Relaxed structures from a DFT study of interstitial Cr in SiC (P63mc)

They can include metastable forms and reference structures, such as a clean host or a free molecule. Learned potentials proposed many of the starting structures, and made any amorphous part.

A periodic cell (C48CrSi48, charge +4, atomic moments summing to 1.7 μB), relaxed in r2SCAN:
97
Lattice="0 0 10.0772 9.2335 5.3309 0 0 10.6619 0" pbc="T T T"
C 4.699 2.714 1.848
C 7.61 8.043 1.85
C 0.019 0.01 1.921
C 1.535 2.649 1.916
C 3.084 5.314 1.888
C 6.169 5.342 1.888
C 1.536 7.901 1.85
C 4.598 8 1.888
C 9.227 10.644 1.887
C 3.058 10.669 1.917
C 6.144 10.676 1.888
C 7.71 13.332 1.888
Si 3.223 1.862 2.341
Si 9.08 7.193 2.37
Si 1.535 9.598 2.38
Si 7.672 4.429 2.543
Si 1.539 4.467 2.537
Si 4.632 4.471 2.521
Si 3.092 7.079 2.518
Si 6.118 7.107 2.519
Si 4.635 9.763 2.539
Si 7.675 9.802 2.518
Si 6.187 12.439 2.52
Si 9.215 12.408 2.519
Cr 1.545 0.899 3.475
C 0.009 1.762 4.413
C 4.607 4.441 4.409
C 1.537 4.471 4.422
C 3.079 7.117 4.41
C 6.158 7.1 4.41
C 1.535 9.79 4.415
C 4.641 9.757 4.423
C 7.702 9.77 4.41
C 3.061 12.424 4.421
C 6.149 12.43 4.409
C 9.23 12.445 4.41
C 7.668 15.088 4.424
Si 4.65 2.685 5.047
Si 7.66 8.014 5.049
Si 1.534 2.779 5.12
Si 3.087 5.345 5.053
Si 6.14 5.332 5.053
Si 1.537 7.959 5.051
Si 4.623 7.981 5.054
Si 3.172 10.6 5.123
Si 6.172 10.662 5.053
Si 9.223 10.675 5.053
Si 7.688 13.312 5.053
Si 9.138 15.935 5.124
C 3.082 5.331 6.929
C 6.153 5.332 6.929
C 1.538 8 6.927
C 4.614 7.991 6.931
C 7.698 7.991 6.926
C 6.159 10.663 6.929
C 9.23 10.661 6.93
C 4.611 13.323 6.925
C 7.695 13.323 6.928
C 1.539 2.668 6.955
C 3.082 10.658 6.958
C 9.227 15.988 6.957
Si 3.091 3.566 7.564
Si 1.54 6.207 7.552
Si 4.619 6.218 7.567
Si 7.68 6.221 7.569
Si 3.082 8.868 7.567
Si 6.146 8.89 7.551
Si 9.222 8.896 7.564
Si 1.538 11.548 7.555
Si 4.635 11.553 7.566
Si 7.696 11.55 7.567
Si 6.169 14.221 7.552
Si 9.229 14.2 7.569
C 1.538 0.888 9.445
C 6.171 3.562 9.439
C 1.54 6.201 9.44
C 6.14 8.894 9.44
C 3.082 3.551 9.461
C 4.618 6.219 9.458
C 7.694 6.224 9.464
C 0.005 8.881 9.463
C 3.074 8.88 9.462
C 9.227 8.883 9.46
C 4.616 11.555 9.463
C 7.695 11.551 9.458
Si 0.004 0.001 10.039
Si 1.536 2.661 10.033
Si 4.644 2.681 10.025
Si 1.538 7.964 10.032
Si 7.666 8.011 10.03
Si 3.072 10.662 10.034
Si 3.081 5.333 10.073
Si 6.153 5.332 10.073
Si 4.616 7.991 10.074
Si 6.159 10.665 10.073
Si 9.229 10.664 10.073
Si 7.695 13.325 10.073

A periodic cell (C48CrSi48, charge +4, atomic moments summing to 3 μB), relaxed in r2SCAN:
97
Lattice="0 0 10.0772 9.2335 5.3309 0 0 10.6619 0" pbc="T T T"
Si 3.077 5.324 0.007
Si 6.153 5.33 0.006
Si 4.61 7.99 0.006
Si 6.152 10.66 0.007
Si 9.227 10.655 0.006
Si 7.695 13.321 0.007
C 1.53 7.881 1.847
C 7.591 8.044 1.847
C 4.701 13.374 1.847
C 1.529 2.636 1.928
C 3.076 5.303 1.893
C 6.163 5.339 1.893
C 4.587 7.993 1.893
C 9.218 10.634 1.893
C 0.011 10.667 1.929
C 3.05 10.665 1.928
C 6.133 10.671 1.893
C 7.707 13.327 1.894
Si 9.047 7.205 2.414
Si 1.532 9.562 2.415
Si 3.246 12.534 2.417
Si 1.531 4.454 2.548
Si 4.631 4.467 2.527
Si 3.086 7.067 2.526
Si 6.11 7.106 2.527
Si 4.625 9.758 2.549
Si 7.664 9.799 2.527
Si 6.185 12.437 2.527
Si 9.21 12.398 2.527
Si 7.673 15.09 2.548
Cr 1.528 0.881 3.387
C 4.6 4.433 4.414
C 1.528 4.462 4.428
C 3.069 7.107 4.415
C 6.149 7.096 4.415
C 9.225 7.101 4.406
C 1.53 9.767 4.407
C 4.631 9.752 4.428
C 7.691 9.765 4.415
C 3.066 12.43 4.409
C 6.14 12.428 4.413
C 9.222 12.438 4.415
C 7.661 15.084 4.428
Si 4.629 2.672 5.056
Si 1.527 2.753 5.114
Si 3.074 5.335 5.056
Si 6.13 5.325 5.056
Si 1.527 7.961 5.056
Si 4.61 7.974 5.056
Si 7.659 8.002 5.055
Si 3.149 10.605 5.114
Si 6.159 10.655 5.056
Si 9.212 10.666 5.056
Si 7.677 13.307 5.056
Si 9.141 15.938 5.113
C 3.074 5.322 6.933
C 6.147 5.327 6.933
C 1.531 7.992 6.932
C 4.606 7.987 6.933
C 7.688 7.988 6.931
C 6.148 10.659 6.933
C 9.221 10.654 6.933
C 4.606 13.318 6.931
C 7.689 13.318 6.933
C 1.53 2.66 6.955
C 3.07 10.653 6.955
C 9.223 15.985 6.955
Si 3.071 3.553 7.575
Si 6.15 3.55 7.561
Si 1.525 6.201 7.559
Si 4.603 6.21 7.574
Si 7.671 6.214 7.575
Si 3.068 8.865 7.575
Si 6.134 8.88 7.56
Si 9.212 8.884 7.575
Si 1.527 11.542 7.57
Si 4.615 11.543 7.576
Si 7.68 11.541 7.574
Si 9.218 14.197 7.575
C 1.531 6.193 9.442
C 6.131 8.888 9.443
C 6.164 14.218 9.442
C 3.073 3.543 9.466
C 4.609 6.212 9.461
C 7.689 6.218 9.466
C 3.065 8.877 9.467
C 9.223 8.874 9.466
C 1.532 11.544 9.458
C 4.607 11.548 9.466
C 7.687 11.544 9.461
C 9.231 14.209 9.467
Si 1.536 7.958 10.041
Si 7.663 8.009 10.041
Si 4.64 13.338 10.042
Si 1.534 2.653 10.065
Si 0.003 10.662 10.065
Si 3.067 10.66 10.065

A periodic cell (C48CrSi48, charge +2, atomic moments summing to 1.6 μB), relaxed in r2SCAN:
97
Lattice="0 0 10.0772 9.2335 5.3309 0 0 10.6619 0" pbc="T T T"
C 4.689 2.707 1.846
C 1.534 7.893 1.847
C 7.602 8.045 1.846
C 0.017 0.011 1.925
C 1.526 2.664 1.91
C 3.083 5.312 1.887
C 6.166 5.34 1.888
C 4.598 7.993 1.887
C 9.222 10.647 1.887
C 3.072 10.652 1.91
C 6.143 10.675 1.886
C 7.708 13.331 1.888
Si 9.066 7.224 2.44
Si 1.557 9.572 2.441
Si 3.227 12.524 2.429
Si 7.683 4.436 2.538
Si 1.533 4.458 2.537
Si 4.632 4.463 2.521
Si 3.089 7.073 2.521
Si 6.118 7.106 2.521
Si 4.628 9.76 2.537
Si 7.67 9.801 2.521
Si 6.181 12.442 2.521
Si 9.213 12.407 2.521
Cr 1.555 0.897 3.316
C 3.083 1.779 4.423
C 4.613 4.438 4.411
C 7.679 4.434 4.421
C 1.539 4.465 4.421
C 3.077 7.109 4.412
C 6.156 7.105 4.411
C 9.215 7.121 4.417
C 1.542 9.752 4.417
C 4.637 9.761 4.421
C 7.695 9.772 4.412
C 6.15 12.438 4.411
C 9.231 12.44 4.411
Si 3.086 5.338 5.048
Si 6.148 5.332 5.049
Si 4.619 7.984 5.049
Si 6.167 10.665 5.048
Si 9.225 10.669 5.049
Si 7.692 13.319 5.049
Si 1.531 2.74 5.093
Si 4.632 2.674 5.052
Si 9.183 5.302 5.077
Si 1.537 7.975 5.052
Si 7.676 8.005 5.051
Si 3.14 10.617 5.094
C 0.001 0 6.938
C 1.537 2.667 6.947
C 4.616 2.665 6.931
C 3.08 5.329 6.928
C 6.156 5.332 6.929
C 1.538 7.996 6.931
C 4.615 7.993 6.929
C 7.695 7.995 6.931
C 3.079 10.659 6.947
C 6.156 10.664 6.928
C 9.23 10.661 6.929
C 7.696 13.326 6.929
Si 1.538 0.887 7.56
Si 3.084 3.56 7.564
Si 6.164 3.558 7.554
Si 1.54 6.21 7.553
Si 4.618 6.218 7.563
Si 7.69 6.219 7.563
Si 3.081 8.874 7.566
Si 6.149 8.889 7.552
Si 9.226 8.892 7.566
Si 4.626 11.552 7.564
Si 7.695 11.551 7.562
Si 9.231 14.211 7.564
C 6.168 3.56 9.442
C 1.539 6.204 9.441
C 6.143 8.891 9.441
C 1.542 0.889 9.454
C 3.081 3.552 9.459
C 4.618 6.219 9.457
C 7.697 6.221 9.462
C 0.004 8.886 9.462
C 3.075 8.882 9.46
C 9.23 8.882 9.46
C 4.618 11.553 9.459
C 7.695 11.551 9.457
Si 4.637 2.676 10.037
Si 1.537 7.97 10.038
Si 7.671 8.008 10.038
Si 0.01 0.005 10.068
Si 1.538 2.66 10.061
Si 3.078 5.329 10.072
Si 6.156 5.332 10.073
Si 4.613 7.994 10.073
Si 3.074 10.663 10.061
Si 6.154 10.663 10.072
Si 9.23 10.66 10.073
Si 7.696 13.327 10.073

A periodic cell (C48CrSi48, charge +2, atomic moments summing to 3.1 μB), relaxed in r2SCAN:
97
Lattice="0 0 10.0772 9.2335 5.3309 0 0 10.6619 0" pbc="T T T"
Si 6.15 10.661 -0.001
C 4.705 2.718 1.843
C 1.533 7.914 1.849
C 7.625 8.031 1.85
C 1.536 2.65 1.905
C 3.077 5.316 1.889
C 6.154 5.346 1.882
C 9.192 5.308 1.851
C 4.596 7.999 1.887
C 9.223 10.643 1.885
C 3.052 10.674 1.923
C 6.14 10.668 1.89
C 7.706 13.319 1.883
Si 3.235 1.881 2.406
Si 9.089 7.144 2.412
Si 1.487 9.622 2.409
Si 7.666 4.427 2.512
Si 1.531 4.45 2.531
Si 4.629 4.473 2.519
Si 3.082 7.084 2.518
Si 6.123 7.112 2.517
Si 4.617 9.765 2.537
Si 7.675 9.788 2.517
Si 6.185 12.436 2.52
Si 9.218 12.407 2.517
Cr 1.606 11.569 3.518
C 3.151 1.823 4.442
C 1.54 4.471 4.419
C 4.621 4.453 4.41
C 0.001 7.106 4.409
C 3.082 7.113 4.409
C 6.161 7.108 4.409
C 9.218 7.108 4.411
C 1.528 9.741 4.419
C 4.643 9.758 4.423
C 7.702 9.77 4.409
C 6.165 12.435 4.41
C 7.67 15.089 4.408
Si 3.09 5.341 5.046
Si 6.148 5.339 5.042
Si 4.623 7.985 5.047
Si 7.676 8.008 5.049
Si 6.172 10.664 5.047
Si 9.227 10.67 5.046
Si 7.698 13.314 5.042
Si 4.666 2.694 5.064
Si 1.553 2.763 5.112
Si 1.539 7.966 5.05
Si 3.168 10.621 5.116
Si 9.152 15.94 5.101
C 3.081 5.329 6.926
C 6.155 5.335 6.922
C 9.227 5.326 6.947
C 1.542 7.993 6.928
C 4.615 7.993 6.928
C 7.695 7.998 6.926
C 6.156 10.664 6.928
C 9.231 10.661 6.926
C 4.628 13.333 6.942
C 7.698 13.324 6.922
C 1.54 2.67 6.955
C 3.082 10.66 6.958
Si 1.536 0.887 7.56
Si 3.092 3.562 7.569
Si 6.172 3.562 7.556
Si 1.54 6.208 7.554
Si 4.617 6.219 7.561
Si 7.68 6.226 7.559
Si -0.001 8.867 7.56
Si 3.081 8.872 7.569
Si 6.147 8.889 7.554
Si 9.224 8.893 7.566
Si 7.695 11.55 7.561
Si 4.63 11.557 7.571
C 6.175 3.565 9.44
C 1.536 6.201 9.441
C 7.683 6.227 9.445
C 0.001 8.872 9.446
C 6.139 8.891 9.442
C 1.527 0.884 9.451
C 3.081 3.55 9.461
C 4.611 6.218 9.454
C 3.071 8.883 9.463
C 9.226 8.882 9.458
C 7.689 11.547 9.454
C 4.612 11.555 9.466
Si 4.644 2.682 10.036
Si 9.212 5.32 10.037
Si 1.534 7.968 10.039
Si 7.668 8.006 10.039
Si 1.532 2.658 10.058
Si 3.075 5.327 10.075
Si 6.15 5.336 10.07
Si 4.61 7.994 10.074
Si 3.062 10.665 10.064
Si 9.226 10.658 10.072
Si 7.695 13.321 10.07

A periodic cell (C48CrSi48), relaxed in r2SCAN:
97
Lattice="0 0 10.0772 9.2335 5.3309 0 0 10.6619 0" pbc="T T T"
Si 1.539 2.655 0.024
Si 3.08 5.324 0.012
Si 6.161 5.335 0.011
Si 4.61 7.997 0.012
Si 0.01 10.666 0.022
Si 3.07 10.666 0.024
Si 6.151 10.666 0.013
Si 9.232 10.654 0.012
Si 7.702 13.329 0.011
C 1.538 2.667 1.933
C 4.682 2.703 1.861
C 3.084 5.318 1.901
C 6.163 5.342 1.9
C 9.23 5.328 1.93
C 1.537 7.918 1.86
C 4.603 7.995 1.9
C 7.627 8.032 1.86
C 9.226 10.649 1.9
C 3.08 10.659 1.934
C 6.149 10.673 1.901
C 7.708 13.328 1.9
Si 3.221 1.859 2.517
Si 1.537 4.444 2.549
Si 7.691 4.44 2.548
Si 4.633 4.461 2.534
Si 3.083 7.082 2.534
Si 6.128 7.113 2.533
Si 9.089 7.189 2.509
Si 1.538 9.606 2.51
Si 7.675 9.79 2.533
Si 6.18 12.444 2.534
Si 9.224 12.412 2.533
Si 4.618 9.77 2.55
Cr 1.537 0.888 3.367
C 3.16 1.824 4.443
C 1.539 4.449 4.431
C 4.628 4.448 4.426
C 7.691 4.44 4.432
C 0.001 7.096 4.426
C 3.078 7.096 4.426
C 6.146 7.114 4.425
C 9.154 7.156 4.439
C 1.541 9.68 4.439
C 4.623 9.77 4.432
C 7.684 9.779 4.426
C 6.167 12.445 4.426
Si 1.541 2.674 5.052
Si 4.64 2.678 5.065
Si 3.085 5.324 5.051
Si 6.16 5.339 5.051
Si 9.228 5.327 5.052
Si 1.539 7.972 5.061
Si 4.609 7.995 5.051
Si 7.674 8.008 5.06
Si 3.087 10.659 5.052
Si 6.154 10.671 5.051
Si 9.229 10.655 5.051
Si 7.704 13.326 5.051
C 1.541 2.661 6.938
C 3.083 5.326 6.937
C 6.16 5.337 6.937
C 4.61 7.995 6.937
C 7.681 8.004 6.949
C 0.007 10.664 6.936
C 3.075 10.664 6.938
C 6.154 10.668 6.937
C 9.23 10.655 6.937
C 7.702 13.326 6.937
C 4.632 2.674 6.953
C 1.54 7.98 6.95
Si 1.541 0.889 7.563
Si 3.083 3.552 7.568
Si 6.172 3.563 7.569
Si 1.54 6.202 7.568
Si 4.618 6.22 7.57
Si 7.698 6.223 7.566
Si 0.005 8.884 7.566
Si 3.076 8.884 7.567
Si 6.142 8.893 7.568
Si 9.232 8.881 7.567
Si 7.696 11.55 7.57
Si 4.617 11.554 7.568
C 0 3.548 9.467
C 3.081 3.549 9.468
C 6.172 3.563 9.456
C 1.54 6.201 9.456
C 4.618 6.22 9.467
C 7.7 6.222 9.466
C 0.006 8.886 9.466
C 3.074 8.886 9.467
C 6.141 8.894 9.456
C 1.541 11.55 9.467
C 4.615 11.554 9.468
C 7.696 11.55 9.467
Si 4.636 2.676 10.061
Si 1.539 7.973 10.06
Si 7.675 8.006 10.059

A periodic cell (C48CrSi48, atomic moments summing to 1.2 μB), relaxed in r2SCAN:
97
Lattice="0 0 10.0772 9.2335 5.3309 0 0 10.6619 0" pbc="T T T"
Si 1.548 2.651 0.006
Si 3.081 5.326 0.002
Si 6.158 5.335 0.002
Si 4.614 7.996 0.001
Si 0.003 10.662 0.008
Si 3.068 10.677 0.005
Si 6.154 10.665 0.002
Si 9.232 10.659 0.001
Si 7.7 13.326 0.002
C 1.533 2.678 1.902
C 3.086 5.318 1.892
C 6.163 5.343 1.888
C 9.223 5.326 1.905
C 1.541 7.91 1.854
C 4.605 7.994 1.889
C 7.621 8.039 1.853
C 3.087 10.649 1.902
C 6.15 10.673 1.891
C 9.227 10.652 1.888
C 7.71 13.325 1.889
C 4.701 13.374 1.856
Si 3.213 12.513 2.392
Si 1.53 4.445 2.531
Si 7.688 4.44 2.525
Si 4.634 4.462 2.52
Si 3.086 7.087 2.52
Si 6.131 7.11 2.513
Si 9.088 7.193 2.473
Si 1.544 9.609 2.456
Si 4.615 9.765 2.533
Si 7.682 9.79 2.517
Si 6.181 12.443 2.522
Si 9.224 12.413 2.514
Cr 1.558 11.558 3.317
C 3.112 1.8 4.44
C 4.617 4.445 4.412
C 7.674 4.431 4.416
C 1.536 4.456 4.417
C 3.074 7.104 4.413
C 6.15 7.109 4.41
C 9.189 7.118 4.444
C 1.523 9.731 4.443
C 4.626 9.765 4.418
C 7.689 9.773 4.411
C 6.157 12.438 4.413
C 9.231 12.434 4.41
Si 4.625 2.671 5.044
Si 3.081 5.331 5.04
Si 6.148 5.334 5.04
Si 1.536 7.983 5.047
Si 4.612 7.99 5.04
Si 7.681 8.001 5.048
Si 6.158 10.665 5.04
Si 9.226 10.662 5.04
Si 7.694 13.319 5.04
Si 1.542 2.708 5.061
Si 3.114 10.644 5.059
Si 9.187 15.965 5.068
C 1.536 2.667 6.938
C 4.621 2.668 6.932
C 3.08 5.327 6.925
C 6.155 5.334 6.926
C 9.227 5.327 6.941
C 1.538 7.988 6.934
C 4.612 7.994 6.925
C 7.687 7.999 6.934
C 3.077 10.659 6.938
C 6.154 10.665 6.924
C 9.229 10.659 6.926
C 7.697 13.325 6.926
Si 1.536 0.887 7.559
Si 3.082 3.555 7.562
Si 1.54 6.208 7.556
Si 4.616 6.219 7.561
Si 7.69 6.222 7.566
Si 0 8.879 7.566
Si 3.078 8.88 7.565
Si 6.146 8.891 7.556
Si 9.229 8.887 7.565
Si 7.694 11.549 7.561
Si 4.62 11.552 7.562
Si 6.164 14.22 7.557
C 1.533 0.886 9.45
C 1.543 6.205 9.444
C 6.145 8.894 9.444
C 6.172 14.224 9.444
C 0 3.553 9.459
C 3.084 3.555 9.456
C 4.618 6.22 9.455
C 7.695 6.226 9.46
C 0.006 8.881 9.46
C 3.079 8.885 9.458
C 4.621 11.553 9.456
C 7.696 11.55 9.455
Si 4.631 2.674 10.054
Si 1.54 7.976 10.053
Si 7.676 8.008 10.053

A periodic cell (C48CrSi48, charge -2, atomic moments summing to 1.3 μB), relaxed in r2SCAN:
97
Lattice="0 0 10.0772 9.2335 5.3309 0 0 10.6619 0" pbc="T T T"
Si 4.582 2.647 0.01
Si 3.069 5.333 0.012
Si 6.139 5.325 0.006
Si 1.534 8.015 0.007
Si 4.618 7.994 0.013
Si 7.706 7.984 0.008
Si 6.152 10.654 0.012
Si 9.23 10.665 0.013
Si 7.679 13.318 0.005
Cr 1.482 0.86 1.288
C 4.627 2.672 1.893
C 1.544 2.819 1.944
C 6.139 5.324 1.891
C 3.089 5.359 1.894
C 1.545 7.969 1.892
C 4.641 7.981 1.895
C 7.673 8.017 1.891
C 3.213 10.591 1.947
C 6.184 10.658 1.894
C 9.232 10.692 1.896
C 7.68 13.317 1.89
C 9.136 15.935 1.912
Si 3.1 1.79 2.542
Si 4.6 4.444 2.516
Si 7.667 4.427 2.517
Si 1.544 4.487 2.523
Si 3.096 7.119 2.518
Si 6.16 7.094 2.515
Si 4.657 9.758 2.523
Si 7.712 9.785 2.518
Si 6.147 12.425 2.516
Si 9.223 12.452 2.516
Si 9.2 7.197 2.569
Si 1.599 9.704 2.567
C 3.081 1.78 4.421
C 4.606 4.441 4.415
C 7.673 4.431 4.413
C 1.54 4.485 4.421
C 3.086 7.119 4.417
C 6.164 7.099 4.416
C 9.225 7.12 4.435
C 1.546 9.761 4.434
C 4.654 9.755 4.421
C 7.708 9.777 4.417
C 6.148 12.432 4.415
C 9.229 12.452 4.416
Si 1.542 2.692 5.013
Si 4.611 2.663 5.042
Si 0.005 5.345 5.044
Si 3.076 5.344 5.043
Si 6.149 5.324 5.037
Si 9.225 5.326 5.011
Si 1.543 7.995 5.05
Si 4.631 7.995 5.044
Si 7.695 8.002 5.05
Si 3.101 10.652 5.014
Si 6.166 10.655 5.043
Si 7.684 13.326 5.036
C 1.536 2.681 6.891
C 4.614 2.665 6.925
C 3.078 5.335 6.93
C 6.145 5.327 6.923
C 9.218 5.323 6.891
C 1.538 7.989 6.929
C 4.618 7.993 6.932
C 7.687 8.001 6.929
C 3.09 10.653 6.891
C 6.159 10.662 6.929
C 9.23 10.666 6.932
C 7.684 13.322 6.922
Si 1.54 0.889 7.512
Si 7.688 6.219 7.543
Si 9.23 14.212 7.543
Si 0.001 3.551 7.558
Si 3.071 3.552 7.554
Si 6.149 3.551 7.565
Si 1.538 6.218 7.571
Si 4.613 6.22 7.568
Si 3.075 8.889 7.558
Si 6.154 8.886 7.57
Si 4.612 11.547 7.554
Si 7.693 11.549 7.568
C 1.515 0.875 9.291
C 3.075 3.566 9.441
C 7.658 6.217 9.426
C 3.083 8.871 9.446
C 9.222 8.897 9.446
C 4.625 11.543 9.442
C 9.213 14.186 9.426
C 6.14 3.547 9.459
C 1.536 6.224 9.461
C 4.609 6.218 9.457
C 6.157 8.881 9.46
C 7.689 11.546 9.457
Si 9.184 5.302 9.982
Si 1.53 2.693 10.066
Si 3.096 10.643 10.068

A periodic cell (C48CrSi48, charge -4), relaxed in r2SCAN:
97
Lattice="0 0 10.0772 9.2335 5.3309 0 0 10.6619 0" pbc="T T T"
Si 4.574 2.641 0.028
Si 1.539 2.688 -0.001
Si 0.005 5.338 0.025
Si 3.069 5.34 0.025
Si 6.151 5.323 0.025
Si 9.208 5.317 0.011
Si 1.537 8.048 0.028
Si 4.624 8 0.025
Si 7.736 7.972 0.027
Si 3.096 10.652 0
Si 6.157 10.651 0.025
Si 7.685 13.329 0.026
Cr 1.533 0.885 1.263
C 4.635 2.676 1.907
C 6.119 5.321 1.907
C 3.079 5.365 1.907
C 1.537 7.98 1.905
C 4.643 7.978 1.905
C 7.68 8.003 1.903
C 6.185 10.646 1.907
C 9.229 10.695 1.906
C 7.667 13.302 1.908
C 1.551 2.815 1.967
C 9.095 5.25 1.973
C 3.211 10.598 1.969
Si 3.102 1.792 2.54
Si 4.589 4.445 2.523
Si 7.658 4.423 2.527
Si 1.534 4.471 2.523
Si 3.087 7.13 2.521
Si 6.165 7.086 2.52
Si 9.206 7.113 2.535
Si 1.528 9.746 2.536
Si 4.639 9.757 2.522
Si 7.718 9.77 2.52
Si 6.143 12.415 2.522
Si 9.218 12.458 2.521
C 3.084 1.78 4.43
C 4.597 4.441 4.426
C 7.649 4.417 4.43
C 1.537 4.489 4.427
C 3.083 7.123 4.426
C 6.163 7.092 4.426
C 9.225 7.11 4.426
C 4.656 9.749 4.426
C 1.536 9.765 4.426
C 7.71 9.771 4.425
C 6.144 12.423 4.426
C 9.223 12.454 4.427
Si 1.537 2.687 5.005
Si 3.069 5.346 5.05
Si 9.213 5.32 5.005
Si 4.632 7.995 5.05
Si 3.095 10.649 5.005
Si 6.164 10.647 5.049
Si 4.605 2.659 5.051
Si 0.006 5.345 5.05
Si 6.144 5.317 5.051
Si 1.538 8.009 5.051
Si 7.705 7.99 5.051
Si 7.676 13.325 5.051
C 1.535 2.684 6.886
C 4.615 2.664 6.934
C 3.077 5.339 6.937
C 6.145 5.327 6.939
C 9.215 5.322 6.887
C 1.537 7.994 6.936
C 4.621 7.989 6.938
C 7.69 7.998 6.936
C 3.091 10.65 6.886
C 6.162 10.658 6.937
C 9.229 10.671 6.939
C 7.686 13.321 6.94
Si 1.536 0.888 7.528
Si 3.068 3.549 7.566
Si 0.007 3.55 7.566
Si 6.15 3.551 7.584
Si 1.538 6.225 7.584
Si 4.615 6.219 7.585
Si 7.7 6.215 7.568
Si 3.077 8.894 7.567
Si 6.159 8.882 7.583
Si 4.607 11.544 7.566
Si 7.693 11.549 7.586
Si 9.232 14.225 7.568
C 1.546 0.896 9.281
C 3.082 3.58 9.447
C 7.673 6.211 9.447
C 3.096 8.873 9.448
C 9.231 8.909 9.447
C 4.64 11.543 9.448
C 9.214 14.203 9.447
C 6.14 3.546 9.473
C 1.539 6.241 9.473
C 4.615 6.221 9.472
C 6.172 8.876 9.472
C 7.694 11.55 9.471

A periodic cell (C48CrSi48, charge -3, atomic moments summing to 0.6 μB), relaxed in r2SCAN:
97
Lattice="0 0 10.0772 9.2335 5.3309 0 0 10.6619 0" pbc="T T T"
Si 4.582 2.646 0.015
Si 0.006 5.335 0.014
Si 3.073 5.335 0.014
Si 6.153 5.327 0.013
Si 1.538 8.029 0.013
Si 4.622 8.001 0.015
Si 7.723 7.981 0.013
Si 6.159 10.658 0.015
Si 7.69 13.33 0.011
Cr 1.511 0.873 1.272
C 4.623 2.669 1.898
C 1.538 2.816 1.941
C 6.129 5.326 1.898
C 3.086 5.361 1.896
C 1.542 7.986 1.898
C 4.641 7.981 1.896
C 7.681 8.004 1.898
C 3.21 10.584 1.936
C 6.187 10.654 1.896
C 9.232 10.692 1.896
C 7.678 13.309 1.895
C 9.117 15.911 1.909
Si 4.595 4.442 2.517
Si 1.542 4.478 2.514
Si 3.09 7.126 2.514
Si 6.159 7.093 2.514
Si 4.647 9.758 2.513
Si 7.715 9.776 2.515
Si 3.087 12.438 2.539
Si 6.145 12.422 2.515
Si 9.223 12.454 2.514
Si 7.665 15.085 2.509
Si 9.218 7.158 2.561
Si 1.563 9.743 2.569
C 3.08 1.779 4.423
C 4.598 4.44 4.416
C 7.653 4.421 4.413
C 1.535 4.484 4.417
C 3.081 7.121 4.417
C 6.159 7.095 4.417
C 9.218 7.111 4.432
C 1.535 9.762 4.437
C 4.651 9.751 4.416
C 7.707 9.772 4.417
C 6.143 12.426 4.416
C 9.223 12.451 4.417
Si 1.536 2.686 5.006
Si 4.606 2.661 5.041
Si 0.003 5.344 5.042
Si 3.07 5.344 5.041
Si 6.143 5.319 5.039
Si 9.21 5.319 5.006
Si 1.537 7.999 5.048
Si 4.628 7.995 5.043
Si 7.694 7.995 5.048
Si 6.163 10.649 5.04
Si 3.095 10.651 5.008
Si 7.676 13.325 5.039
C 1.534 2.682 6.884
C 4.615 2.666 6.923
C 3.077 5.338 6.928
C 6.145 5.327 6.926
C 9.213 5.321 6.882
C 1.538 7.99 6.928
C 4.618 7.992 6.932
C 7.687 8.001 6.927
C 3.09 10.652 6.885
C 6.16 10.659 6.928
C 9.23 10.668 6.931
C 7.685 13.322 6.927
Si 1.535 0.886 7.514
Si 0.002 3.55 7.557
Si 3.071 3.55 7.554
Si 6.15 3.552 7.572
Si 1.538 6.222 7.573
Si 4.616 6.219 7.573
Si 7.694 6.219 7.55
Si 3.074 8.891 7.558
Si 6.156 8.884 7.574
Si 4.61 11.548 7.554
Si 7.693 11.55 7.572
Si 9.232 14.219 7.551
C 1.543 11.543 9.275
C 3.083 3.573 9.437
C 7.667 6.224 9.428
C 3.089 8.874 9.442
C 9.23 8.902 9.441
C 4.642 11.549 9.436
C 9.223 14.2 9.43
C 6.145 3.549 9.464
C 1.542 6.232 9.463
C 4.616 6.222 9.461
C 6.167 8.883 9.464
C 7.697 11.55 9.46
Si 9.186 5.317 10.038
Si 1.54 2.681 10.056
Si 3.105 10.656 10.052
